Relaxed structures from a DFT study of Al(C2H5)3 adsorbed on Al-terminated RuAl(100) precovered with 2.5 acac per nm²

They can include metastable forms and reference structures, such as a clean host or a free molecule. Learned potentials proposed many of the starting structures, and made any amorphous part.

A slab (Al73C26H43O8Ru54), relaxed in rev-vdW-DF2 with the first 72 atoms held:
204
Lattice="12.6974 0 0 0 12.6974 0 0 0 30" pbc="T T F"
Al 0 0 6
Al 4.233 0 6
Al 8.465 0 6
Al 2.116 2.116 6
Al 6.349 2.116 6
Al 10.581 2.116 6
Al 0 4.233 6
Al 4.233 4.233 6
Al 8.465 4.233 6
Al 2.116 6.349 6
Al 6.349 6.349 6
Al 10.581 6.349 6
Al 0 8.465 6
Al 4.233 8.465 6
Al 8.465 8.465 6
Al 2.116 10.581 6
Al 6.349 10.581 6
Al 10.581 10.581 6
Ru 2.116 0 7.496
Ru 6.349 0 7.496
Ru 10.581 0 7.496
Ru 0 2.116 7.496
Ru 4.233 2.116 7.496
Ru 8.465 2.116 7.496
Ru 2.116 4.233 7.496
Ru 6.349 4.233 7.496
Ru 10.581 4.233 7.496
Ru 0 6.349 7.496
Ru 4.233 6.349 7.496
Ru 8.465 6.349 7.496
Ru 2.116 8.465 7.496
Ru 6.349 8.465 7.496
Ru 10.581 8.465 7.496
Ru 0 10.581 7.496
Ru 4.233 10.581 7.496
Ru 8.465 10.581 7.496
Al 0 0 8.993
Al 4.233 0 8.993
Al 8.465 0 8.993
Al 2.116 2.116 8.993
Al 6.349 2.116 8.993
Al 10.581 2.116 8.993
Al 0 4.233 8.993
Al 4.233 4.233 8.993
Al 8.465 4.233 8.993
Al 2.116 6.349 8.993
Al 6.349 6.349 8.993
Al 10.581 6.349 8.993
Al 0 8.465 8.993
Al 4.233 8.465 8.993
Al 8.465 8.465 8.993
Al 2.116 10.581 8.993
Al 6.349 10.581 8.993
Al 10.581 10.581 8.993
Ru 2.116 0 10.489
Ru 6.349 0 10.489
Ru 10.581 0 10.489
Ru 0 2.116 10.489
Ru 4.233 2.116 10.489
Ru 8.465 2.116 10.489
Ru 2.116 4.233 10.489
Ru 6.349 4.233 10.489
Ru 10.581 4.233 10.489
Ru 0 6.349 10.489
Ru 4.233 6.349 10.489
Ru 8.465 6.349 10.489
Ru 2.116 8.465 10.489
Ru 6.349 8.465 10.489
Ru 10.581 8.465 10.489
Ru 0 10.581 10.489
Ru 4.233 10.581 10.489
Ru 8.465 10.581 10.489
Al 4.228 12.673 11.939
Al 8.492 0.003 11.976
Al 12.668 0.006 11.982
Al 2.095 2.123 11.963
Al 6.389 2.125 11.955
Al 10.583 2.091 12.011
Al 8.449 4.234 11.964
Al 12.692 4.235 11.955
Al 4.237 4.272 11.96
Al 6.334 6.344 11.995
Al 10.576 6.342 11.963
Al 2.118 6.373 11.979
Al 0.014 8.467 11.973
Al 4.234 8.451 12.002
Al 8.46 8.459 11.969
Al 2.123 10.565 11.956
Al 6.345 10.568 11.953
Al 10.585 10.598 11.967
Ru 4.265 2.129 13.39
Ru 2.144 0.018 13.479
Ru 6.311 0.018 13.481
Ru 0.01 2.118 13.541
Ru 8.457 2.11 13.537
Ru 6.294 4.215 13.533
Ru 2.139 4.263 13.457
Ru 10.573 4.255 13.498
Ru 8.456 6.372 13.527
Ru 12.689 6.387 13.525
Ru 6.354 8.44 13.541
Ru 10.588 8.411 13.512
Ru 0.009 10.57 13.49
Ru 4.239 10.574 13.517
Ru 8.465 10.559 13.485
Ru 4.206 6.341 13.585
Ru 2.127 8.441 13.562
Ru 10.596 0.024 13.842
Al 8.424 4.25 14.723
Al 0.033 4.258 14.708
Al 10.582 10.47 14.728
Al 2.128 10.582 14.738
Al 6.353 10.579 14.735
Al 4.209 0.049 14.834
Al 0.14 12.686 14.812
Al 8.354 12.674 14.764
Al 6.324 2.12 14.941
Al 2.186 2.153 14.854
Al 10.574 2.277 14.945
Al 6.332 6.322 14.926
Al 0.007 8.476 14.944
Al 8.478 8.454 14.932
Al 4.186 4.192 14.963
Al 2.084 6.343 14.975
Al 10.566 6.327 14.952
Al 4.258 8.456 14.973
Al 10.727 0.214 16.543
O 3.867 3.664 16.647
O 6.098 1.765 16.715
C 3.035 2.503 16.747
O 6.259 6.356 16.731
O 8.67 8.461 16.743
O 10.645 6.163 16.785
O 1.866 6.43 16.79
O 4.335 8.637 16.8
O 12.509 8.708 16.754
H 0.789 12.656 16.91
H 11.251 3.159 17.041
C 3.755 1.272 17.124
C 5.108 0.973 17.155
C 10.53 2.328 17.151
H 8.95 3.841 17.163
H 8.259 12.627 17.181
H 12.549 11.243 17.293
H 6.261 11.832 17.282
H 8.326 2.201 17.372
H 1.327 3.664 17.391
H 9.075 11.098 17.379
C 12.528 12.343 17.391
H 3.12 0.503 17.582
C 9.168 2.859 17.625
C 9.185 12.175 17.607
H 1.16 1.92 17.674
C 1.87 2.754 17.7
C 5.808 6.206 17.924
C 5.57 12.441 17.895
H 10.995 1.785 17.999
C 10.296 6.238 18.019
C 1.66 6.591 18.044
C 8.578 8.11 17.974
C 4.375 8.293 18.039
C 12.638 8.474 18.012
H 5.751 4.096 18.075
H 4.724 11.815 18.203
H 6.878 9.381 18.271
H 10.959 9.772 18.374
H 11.885 4.856 18.472
H 3.11 5.067 18.508
H 2.876 9.764 18.51
H 7.296 4.822 18.586
C 6.203 4.943 18.626
C 9.294 7.06 18.563
C 4.998 7.154 18.567
C 0.802 7.55 18.608
H 2.205 2.889 18.747
H 9.136 3.023 18.716
H 6.132 0.057 18.792
C 7.726 8.991 18.85
C 12.665 0.024 18.881
C 11.785 9.314 18.934
C 11.055 5.355 18.985
C 2.317 5.635 19.006
C 3.718 9.254 19
H 12.611 1.109 19.056
C 9.137 12.397 19.127
H 8.326 9.854 19.182
H 4.452 10.019 19.305
H 0.933 12.386 19.304
H 9.355 0.741 19.409
H 10.386 4.591 19.41
H 1.558 4.928 19.379
H 12.394 10.117 19.378
H 11.866 12.267 19.48
H 9.132 6.933 19.636
H 4.829 6.979 19.629
H 9.873 11.763 19.645
H 8.149 12.154 19.556
H 5.863 4.919 19.67
H 0.757 7.529 19.699
H 7.36 8.463 19.739
H 11.452 5.945 19.823
H 11.378 8.713 19.758
H 2.706 6.171 19.882
H 3.366 8.751 19.91

A slab (Al73C26H43O8Ru54), relaxed in rev-vdW-DF2 with the first 72 atoms held:
204
Lattice="12.6974 0 0 0 12.6974 0 0 0 30" pbc="T T F"
Al 0 0 6
Al 4.233 0 6
Al 8.465 0 6
Al 2.116 2.116 6
Al 6.349 2.116 6
Al 10.581 2.116 6
Al 0 4.233 6
Al 4.233 4.233 6
Al 8.465 4.233 6
Al 2.116 6.349 6
Al 6.349 6.349 6
Al 10.581 6.349 6
Al 0 8.465 6
Al 4.233 8.465 6
Al 8.465 8.465 6
Al 2.116 10.581 6
Al 6.349 10.581 6
Al 10.581 10.581 6
Ru 2.116 0 7.496
Ru 6.349 0 7.496
Ru 10.581 0 7.496
Ru 0 2.116 7.496
Ru 4.233 2.116 7.496
Ru 8.465 2.116 7.496
Ru 2.116 4.233 7.496
Ru 6.349 4.233 7.496
Ru 10.581 4.233 7.496
Ru 0 6.349 7.496
Ru 4.233 6.349 7.496
Ru 8.465 6.349 7.496
Ru 2.116 8.465 7.496
Ru 6.349 8.465 7.496
Ru 10.581 8.465 7.496
Ru 0 10.581 7.496
Ru 4.233 10.581 7.496
Ru 8.465 10.581 7.496
Al 0 0 8.993
Al 4.233 0 8.993
Al 8.465 0 8.993
Al 2.116 2.116 8.993
Al 6.349 2.116 8.993
Al 10.581 2.116 8.993
Al 0 4.233 8.993
Al 4.233 4.233 8.993
Al 8.465 4.233 8.993
Al 2.116 6.349 8.993
Al 6.349 6.349 8.993
Al 10.581 6.349 8.993
Al 0 8.465 8.993
Al 4.233 8.465 8.993
Al 8.465 8.465 8.993
Al 2.116 10.581 8.993
Al 6.349 10.581 8.993
Al 10.581 10.581 8.993
Ru 2.116 0 10.489
Ru 6.349 0 10.489
Ru 10.581 0 10.489
Ru 0 2.116 10.489
Ru 4.233 2.116 10.489
Ru 8.465 2.116 10.489
Ru 2.116 4.233 10.489
Ru 6.349 4.233 10.489
Ru 10.581 4.233 10.489
Ru 0 6.349 10.489
Ru 4.233 6.349 10.489
Ru 8.465 6.349 10.489
Ru 2.116 8.465 10.489
Ru 6.349 8.465 10.489
Ru 10.581 8.465 10.489
Ru 0 10.581 10.489
Ru 4.233 10.581 10.489
Ru 8.465 10.581 10.489
Al 4.228 12.673 11.939
Al 8.492 0.002 11.976
Al 12.669 0.007 11.982
Al 2.095 2.123 11.963
Al 6.389 2.125 11.954
Al 10.584 2.09 12.011
Al 8.449 4.234 11.964
Al 12.692 4.235 11.955
Al 4.237 4.272 11.96
Al 6.334 6.344 11.995
Al 10.577 6.342 11.963
Al 2.119 6.373 11.979
Al 0.014 8.467 11.973
Al 4.235 8.452 12.002
Al 8.461 8.459 11.969
Al 2.123 10.565 11.956
Al 6.345 10.568 11.953
Al 10.585 10.598 11.967
Ru 4.265 2.13 13.39
Ru 2.144 0.018 13.479
Ru 6.311 0.018 13.482
Ru 0.01 2.118 13.541
Ru 8.457 2.11 13.536
Ru 6.295 4.215 13.532
Ru 2.139 4.264 13.457
Ru 10.573 4.254 13.496
Ru 8.457 6.373 13.526
Ru 12.69 6.387 13.524
Ru 6.355 8.441 13.542
Ru 10.589 8.411 13.512
Ru 0.01 10.571 13.49
Ru 4.239 10.575 13.517
Ru 8.465 10.558 13.486
Ru 4.207 6.342 13.584
Ru 2.128 8.442 13.562
Ru 10.597 0.024 13.842
Al 0.033 4.258 14.707
Al 8.425 4.25 14.723
Al 10.583 10.47 14.729
Al 2.128 10.583 14.738
Al 6.353 10.579 14.736
Al 4.21 0.05 14.835
Al 0.14 12.687 14.813
Al 8.354 12.674 14.764
Al 6.325 2.121 14.941
Al 2.187 2.154 14.855
Al 10.574 2.278 14.945
Al 6.333 6.322 14.925
Al 10.568 6.326 14.949
Al 0.008 8.477 14.945
Al 8.479 8.453 14.934
Al 4.188 4.193 14.963
Al 2.085 6.343 14.975
Al 4.259 8.456 14.973
Al 10.728 0.215 16.542
O 3.87 3.667 16.646
O 6.098 1.766 16.715
C 3.036 2.508 16.748
O 6.264 6.354 16.73
O 8.68 8.451 16.745
O 10.659 6.157 16.779
O 1.871 6.433 16.79
O 4.34 8.639 16.8
O 12.512 8.71 16.754
H 0.791 12.663 16.911
H 11.25 3.16 17.042
C 3.755 1.276 17.125
C 5.107 0.974 17.154
C 10.528 2.329 17.15
H 8.948 3.843 17.158
H 8.26 12.624 17.178
H 12.553 11.249 17.293
H 6.258 11.833 17.279
H 8.324 2.202 17.372
H 1.332 3.673 17.39
H 9.078 11.097 17.378
C 12.53 12.349 17.389
H 3.119 0.507 17.583
C 9.167 2.861 17.623
C 9.187 12.174 17.605
H 1.16 1.93 17.675
C 1.872 2.763 17.701
C 5.817 6.208 17.925
C 5.569 12.442 17.892
H 10.992 1.785 17.998
C 10.319 6.233 18.016
C 1.671 6.6 18.044
C 8.597 8.102 17.978
C 4.387 8.298 18.04
C 12.647 8.481 18.013
H 5.764 4.099 18.079
H 4.723 11.817 18.201
H 6.899 9.374 18.282
H 10.965 9.774 18.378
H 11.93 4.876 18.462
H 3.122 5.077 18.506
H 2.893 9.773 18.514
H 7.307 4.829 18.592
C 6.213 4.948 18.63
C 9.319 7.055 18.565
C 5.012 7.16 18.568
C 0.815 7.561 18.608
H 2.208 2.899 18.747
H 9.135 3.028 18.714
H 6.131 0.056 18.79
C 12.664 0.032 18.879
C 7.749 8.981 18.858
C 11.796 9.322 18.935
C 11.085 5.35 18.975
C 2.331 5.646 19.006
C 3.735 9.262 19.002
H 12.611 1.117 19.053
C 9.136 12.397 19.125
H 8.35 9.843 19.191
H 4.473 10.025 19.305
H 0.93 12.394 19.305
H 9.35 0.742 19.406
H 10.428 4.565 19.379
H 1.574 4.939 19.384
H 12.404 10.129 19.371
H 11.863 12.276 19.477
H 9.165 6.931 19.639
H 4.847 6.989 19.632
H 9.874 11.766 19.645
H 8.149 12.15 19.553
H 5.872 4.923 19.673
H 0.775 7.543 19.7
H 7.384 8.452 19.747
H 11.462 5.932 19.828
H 11.396 8.724 19.765
H 2.724 6.184 19.88
H 3.385 8.76 19.913

A slab (Al73C26H43O8Ru54), relaxed in rev-vdW-DF2 with the first 72 atoms held:
204
Lattice="12.6974 0 0 0 12.6974 0 0 0 30" pbc="T T F"
Al 0 0 6
Al 4.233 0 6
Al 8.465 0 6
Al 2.116 2.116 6
Al 6.349 2.116 6
Al 10.581 2.116 6
Al 0 4.233 6
Al 4.233 4.233 6
Al 8.465 4.233 6
Al 2.116 6.349 6
Al 6.349 6.349 6
Al 10.581 6.349 6
Al 0 8.465 6
Al 4.233 8.465 6
Al 8.465 8.465 6
Al 2.116 10.581 6
Al 6.349 10.581 6
Al 10.581 10.581 6
Ru 2.116 0 7.496
Ru 6.349 0 7.496
Ru 10.581 0 7.496
Ru 0 2.116 7.496
Ru 4.233 2.116 7.496
Ru 8.465 2.116 7.496
Ru 2.116 4.233 7.496
Ru 6.349 4.233 7.496
Ru 10.581 4.233 7.496
Ru 0 6.349 7.496
Ru 4.233 6.349 7.496
Ru 8.465 6.349 7.496
Ru 2.116 8.465 7.496
Ru 6.349 8.465 7.496
Ru 10.581 8.465 7.496
Ru 0 10.581 7.496
Ru 4.233 10.581 7.496
Ru 8.465 10.581 7.496
Al 0 0 8.993
Al 4.233 0 8.993
Al 8.465 0 8.993
Al 2.116 2.116 8.993
Al 6.349 2.116 8.993
Al 10.581 2.116 8.993
Al 0 4.233 8.993
Al 4.233 4.233 8.993
Al 8.465 4.233 8.993
Al 2.116 6.349 8.993
Al 6.349 6.349 8.993
Al 10.581 6.349 8.993
Al 0 8.465 8.993
Al 4.233 8.465 8.993
Al 8.465 8.465 8.993
Al 2.116 10.581 8.993
Al 6.349 10.581 8.993
Al 10.581 10.581 8.993
Ru 2.116 0 10.489
Ru 6.349 0 10.489
Ru 10.581 0 10.489
Ru 0 2.116 10.489
Ru 4.233 2.116 10.489
Ru 8.465 2.116 10.489
Ru 2.116 4.233 10.489
Ru 6.349 4.233 10.489
Ru 10.581 4.233 10.489
Ru 0 6.349 10.489
Ru 4.233 6.349 10.489
Ru 8.465 6.349 10.489
Ru 2.116 8.465 10.489
Ru 6.349 8.465 10.489
Ru 10.581 8.465 10.489
Ru 0 10.581 10.489
Ru 4.233 10.581 10.489
Ru 8.465 10.581 10.489
Al 8.486 0 11.982
Al 12.66 0.007 11.998
Al 2.083 2.131 11.966
Al 6.371 2.106 11.958
Al 10.591 2.09 12.013
Al 0.009 4.23 11.986
Al 8.469 4.233 11.959
Al 4.227 4.268 11.957
Al 2.108 6.344 11.977
Al 6.35 6.343 11.955
Al 10.59 6.345 11.965
Al 4.225 8.474 11.973
Al 8.481 8.466 11.962
Al 12.691 8.46 11.988
Al 2.119 10.567 11.954
Al 6.346 10.594 11.959
Al 10.577 10.587 11.982
Al 4.243 12.685 11.953
Ru 2.142 0.018 13.446
Ru 4.223 2.141 13.4
Ru 6.304 0 13.517
Ru 8.454 2.115 13.529
Ru 2.13 4.229 13.519
Ru 6.321 4.207 13.495
Ru 10.609 4.249 13.505
Ru 0.003 6.356 13.532
Ru 4.216 6.366 13.515
Ru 8.487 6.38 13.514
Ru 2.125 8.444 13.519
Ru 6.352 8.487 13.461
Ru 0.002 10.559 13.509
Ru 4.264 10.6 13.518
Ru 8.428 10.553 13.498
Ru 0.027 2.131 13.575
Ru 10.571 8.394 13.569
Ru 10.589 0.008 13.794
Al 8.449 4.257 14.715
Al 6.342 6.353 14.713
Al 10.554 10.47 14.735
Al 2.148 10.579 14.709
Al 8.354 12.672 14.759
Al 4.211 0.06 14.938
Al 2.168 2.112 14.948
Al 6.279 2.104 14.867
Al 10.583 2.251 14.905
Al 4.203 4.246 14.9
Al 0.059 4.261 14.932
Al 2.12 6.348 14.918
Al 4.279 8.479 14.885
Al 8.4 8.47 14.931
Al 0.138 12.689 14.854
Al 10.602 6.29 14.962
Al 0.023 8.447 14.957
Al 6.335 10.587 14.968
Al 10.741 0.193 16.48
O 2.696 1.768 16.62
O 4.372 4.096 16.692
O 10.601 5.98 16.746
O 2.124 6.564 16.707
O 4.498 8.634 16.732
H 0.868 12.098 16.693
C 3.896 0.997 16.789
H 11.078 3.141 16.844
O 0.264 4.228 16.753
O 12.604 8.515 16.789
O 8.089 8.566 16.787
C 6.309 10.252 17.036
C 10.539 2.22 17.117
C 5.087 1.845 17.163
H 8.766 3.476 17.167
C 12.591 12.256 17.213
C 5.173 3.225 17.283
H 12.276 11.21 17.39
H 8.377 12.263 17.383
C 7.404 9.355 17.54
C 5.109 9.481 17.486
H 9.461 10.903 17.478
H 6.783 4.618 17.611
H 6.355 11.175 17.647
H 5.85 1.304 17.738
H 8.438 1.826 17.681
C 9.195 2.624 17.723
H 2.901 11.951 17.658
C 9.409 11.989 17.694
C 3.663 0.005 17.927
H 11.215 1.863 17.917
C 2.246 6.926 17.928
C 0.148 4.438 18.014
C 10.717 5.793 18.012
C 0.205 8.409 18.035
C 6.187 3.88 18.18
H 4.336 6.734 18.21
H 4.592 12.171 18.167
H 0.868 1.163 18.28
H 2.006 3.392 18.3
C 0.285 0.265 18.519
H 9.244 7.26 18.461
H 10.978 9.239 18.493
C 11.789 5.137 18.622
H 3.436 5.271 18.55
C 1.332 7.773 18.574
H 6.848 3.164 18.679
H 8.717 5.598 18.722
C 3.413 6.36 18.68
H 3.319 0.529 18.842
H 9.294 2.952 18.773
C 9.571 6.288 18.845
C 1.181 3.798 18.902
H 3.474 9.59 18.858
C 4.575 9.588 18.885
H 5.64 4.448 18.951
C 11.942 9.073 18.994
C 7.689 9.278 19.011
H 12.117 0.554 19.135
H 8.774 9.25 19.193
C 9.558 12.229 19.205
H 0.926 12.322 19.15
H 12.336 10.053 19.312
H 7.267 8.352 19.448
H 4.94 10.482 19.404
H 9.634 0.602 19.451
H 0.715 2.967 19.457
H 4.875 8.706 19.481
H 7.257 10.128 19.551
H 10.466 11.745 19.596
H 1.547 4.511 19.654
H 11.79 5.133 19.714
H 3.398 6.629 19.744
H 1.463 7.885 19.652
H 8.708 11.833 19.786
H 9.818 6.348 19.914
H 11.793 8.468 19.899

A slab (Al73C26H43O8Ru54), relaxed in rev-vdW-DF2 with the first 72 atoms held:
204
Lattice="12.6974 0 0 0 12.6974 0 0 0 30" pbc="T T F"
Al 0 0 6
Al 4.233 0 6
Al 8.465 0 6
Al 2.116 2.116 6
Al 6.349 2.116 6
Al 10.581 2.116 6
Al 0 4.233 6
Al 4.233 4.233 6
Al 8.465 4.233 6
Al 2.116 6.349 6
Al 6.349 6.349 6
Al 10.581 6.349 6
Al 0 8.465 6
Al 4.233 8.465 6
Al 8.465 8.465 6
Al 2.116 10.581 6
Al 6.349 10.581 6
Al 10.581 10.581 6
Ru 2.116 0 7.496
Ru 6.349 0 7.496
Ru 10.581 0 7.496
Ru 0 2.116 7.496
Ru 4.233 2.116 7.496
Ru 8.465 2.116 7.496
Ru 2.116 4.233 7.496
Ru 6.349 4.233 7.496
Ru 10.581 4.233 7.496
Ru 0 6.349 7.496
Ru 4.233 6.349 7.496
Ru 8.465 6.349 7.496
Ru 2.116 8.465 7.496
Ru 6.349 8.465 7.496
Ru 10.581 8.465 7.496
Ru 0 10.581 7.496
Ru 4.233 10.581 7.496
Ru 8.465 10.581 7.496
Al 0 0 8.993
Al 4.233 0 8.993
Al 8.465 0 8.993
Al 2.116 2.116 8.993
Al 6.349 2.116 8.993
Al 10.581 2.116 8.993
Al 0 4.233 8.993
Al 4.233 4.233 8.993
Al 8.465 4.233 8.993
Al 2.116 6.349 8.993
Al 6.349 6.349 8.993
Al 10.581 6.349 8.993
Al 0 8.465 8.993
Al 4.233 8.465 8.993
Al 8.465 8.465 8.993
Al 2.116 10.581 8.993
Al 6.349 10.581 8.993
Al 10.581 10.581 8.993
Ru 2.116 0 10.489
Ru 6.349 0 10.489
Ru 10.581 0 10.489
Ru 0 2.116 10.489
Ru 4.233 2.116 10.489
Ru 8.465 2.116 10.489
Ru 2.116 4.233 10.489
Ru 6.349 4.233 10.489
Ru 10.581 4.233 10.489
Ru 0 6.349 10.489
Ru 4.233 6.349 10.489
Ru 8.465 6.349 10.489
Ru 2.116 8.465 10.489
Ru 6.349 8.465 10.489
Ru 10.581 8.465 10.489
Ru 0 10.581 10.489
Ru 4.233 10.581 10.489
Ru 8.465 10.581 10.489
Al 10.577 6.346 11.948
Al 8.47 8.436 11.945
Al 0 12.686 11.949
Al 4.246 0.009 11.973
Al 8.449 0.025 11.96
Al 2.122 2.137 11.966
Al 6.351 2.117 11.99
Al 10.577 2.123 11.963
Al 0.017 4.235 11.956
Al 4.244 4.231 11.984
Al 8.46 4.226 11.984
Al 6.344 6.339 11.962
Al 2.128 6.364 11.983
Al 0.028 8.471 11.99
Al 4.201 8.464 11.992
Al 2.107 10.552 12
Al 6.31 10.586 11.955
Al 10.598 10.581 11.962
Ru 8.438 10.579 13.389
Ru 2.137 0.041 13.466
Ru 10.549 0.008 13.459
Ru 4.241 2.129 13.542
Ru 8.483 2.095 13.541
Ru 12.692 2.124 13.499
Ru 6.364 4.21 13.543
Ru 10.577 4.203 13.504
Ru 4.233 6.326 13.532
Ru 8.459 6.347 13.524
Ru 0.012 6.363 13.48
Ru 6.382 8.488 13.491
Ru 10.557 8.49 13.5
Ru 4.232 10.605 13.528
Ru 12.661 10.554 13.538
Ru 6.352 12.685 13.513
Ru 2.167 4.197 13.573
Ru 2.075 8.495 13.887
Al 12.668 0.003 14.688
Al 12.695 4.241 14.734
Al 10.58 6.339 14.695
Al 2.118 6.259 14.801
Al 6.355 6.355 14.751
Al 4.329 8.475 14.771
Al 2.11 10.765 14.831
Al 4.253 0.031 14.92
Al 2.107 2.083 14.927
Al 6.371 2.078 14.909
Al 10.583 2.088 14.946
Al 8.478 4.208 14.909
Al 12.515 8.413 14.941
Al 8.487 8.518 14.861
Al 6.358 10.615 14.91
Al 10.497 10.621 14.924
Al 8.462 12.651 14.921
Al 4.321 4.199 15.012
Al 1.76 8.871 16.6
O 8.701 12.039 16.576
O 6.567 1.844 16.708
O 2.039 1.941 16.733
O 8.81 4.006 16.702
O 6.449 10.268 16.69
O 4.142 12.67 16.735
O 10.803 1.914 16.785
O 4.567 4.151 16.849
C 9.545 10.899 16.78
H 1.954 11.772 16.773
H 0.375 11.027 16.912
H 11.464 8.542 16.976
H 11.808 6.122 17.112
C 8.751 9.677 17.149
C 12.493 8.206 17.205
C 1.437 10.878 17.176
C 7.377 9.52 17.264
H 9.109 6.532 17.449
H 2.976 6.865 17.531
H 6.295 7.675 17.467
H 11.145 12.067 17.641
C 9.478 4.453 17.709
H 0.75 6.282 17.721
C 12.455 6.765 17.729
H 3.96 8.295 17.693
H 9.324 8.943 17.73
C 2.506 2.166 17.915
C 6.778 2.259 17.898
C 10.98 2.458 17.931
C 2.936 7.913 17.886
C 10.486 11.239 17.936
C 4.181 0.292 17.977
H 2.274 4.26 18.018
C 5.206 4.255 17.972
H 0.043 8.879 18.049
C 6.798 8.421 18.111
H 8.138 0.618 18.18
H 11.111 10.385 18.237
C 10.502 3.727 18.321
C 9.045 5.777 18.255
H 4.927 6.345 18.303
H 6.076 12.098 18.399
H 12.573 1.119 18.483
C 3.452 1.354 18.548
H 0.845 3.377 18.54
C 6.187 3.4 18.466
H 7.981 5.712 18.53
C 1.942 3.38 18.595
C 7.742 1.474 18.744
H 7.546 7.92 18.735
C 1.576 10.995 18.706
H 12.074 6.712 18.764
H 6.021 8.854 18.761
H 4.702 11.093 18.794
H 9.9 11.561 18.822
C 5.067 12.132 18.834
C 11.717 1.629 18.948
C 4.819 5.403 18.855
H 8.57 2.135 19.046
H 2.614 10.88 19.039
H 3.758 5.329 19.132
H 9.637 6.106 19.118
H 1.23 11.982 19.056
H 0.978 10.238 19.237
H 11.035 0.847 19.319
H 10.883 4.121 19.264
C 2.662 7.935 19.396
H 6.533 3.63 19.475
H 3.666 1.578 19.593
H 2.265 3.481 19.64
H 1.621 7.659 19.632
H 7.255 1.137 19.672
H 12.049 2.225 19.807
H 5.421 5.444 19.771
H 2.834 8.928 19.828
H 5.098 12.469 19.878
H 3.309 7.237 19.953
